Computed properties of AgIn2S3I (Cm)

AgIn2S3I was modelled from AgGa2S3I (Cm; itself a constructed crystal) by replacing Ga by In.

Method
HSE06: hybrid DFT (our DFT code), gave the structure
r2SCAN: meta-GGA DFT (our DFT code), relaxed for itself
r2SCAN+SOC: meta-GGA DFT (our DFT code), relaxed for itself
MACE-MPA-0+D3(BJ): machine-learned potential, relaxed for itself

Computing times, on virtual CPUs of a shared AMD EPYC server
Method | k-points | One run
HSE06 (our DFT code) | 6×6×3 | 1.8 min on 2 CPUs
r2SCAN (our DFT code) | 7×7×3 | 1.8 min on 1 CPU
r2SCAN+SOC (our DFT code) | 7×7×3 | 81 s on 2 CPUs
TASK (GPAW) | 7×7×3 | not given
DD-r2SCANH (VASP) | 4×4×2 | not given
MACE-MPA-0+D3(BJ) | n/a | under 1 s on 1 CPU
One run is the wall time to compute the 7-atom cell from scratch, at fixed geometry with those k-points, plus any analysis of its bands, orbitals and charges, which differs between methods. One run of DD-r2SCANH (VASP) leaves out the run for its permittivity. Semilocal runs correct the energies, forces and stresses of HSE06 (our DFT code) for a coarse k-mesh, and a single run's time leaves them out.

The formation energy's elemental references include the I2 molecule and the S8 molecule.

Structure
The crystal is monoclinic (Cm). Its primitive cell in extended XYZ format, in Å:
7
Lattice="6.8543 -2.0112 0.0057 6.8543 2.0112 0.0057 -1.2245 0 7.3266" pbc="T T T"
S 7.299 0 1.661
S 3.549 0 3.441
S -0.22 0 5.095
In 9.71 0 2.122
In 6.064 0 3.823
Ag 13.675 0 0.086
I 9.6 0 6.97

Ag has 1 I at 2.88 and 3 S at 2.53 to 2.60 Å.

Properties
Property | HSE06 | r2SCAN | r2SCAN+SOC | MACE-MPA-0+D3(BJ)
Band gap (eV) | 1.79 | 1.12 | 1.10 | n/a
Formation energy (eV/atom) | −0.607 | −0.661 | −0.660 | −0.573
Volume per atom (Å³) | 28.86 | 28.42 | 28.40 | 27.56
Bulk modulus (GPa) | n/a | n/a | n/a | 31
Harmonic-mean electron mass (m_e) | n/a | 0.206 | 0.205 | n/a
Shear modulus (GPa) | n/a | n/a | n/a | 12

Local-orbital LDA in the program CP2K disagrees on the band gap, giving 0.42 eV. PBEsol in our DFT code disagrees on the band gap, giving 0.59 eV.

Stability
At 0 K, HSE06 finds no imaginary vibration at the zone centre, though PBEsol in our DFT code finds a vibration that is very soft or unstable.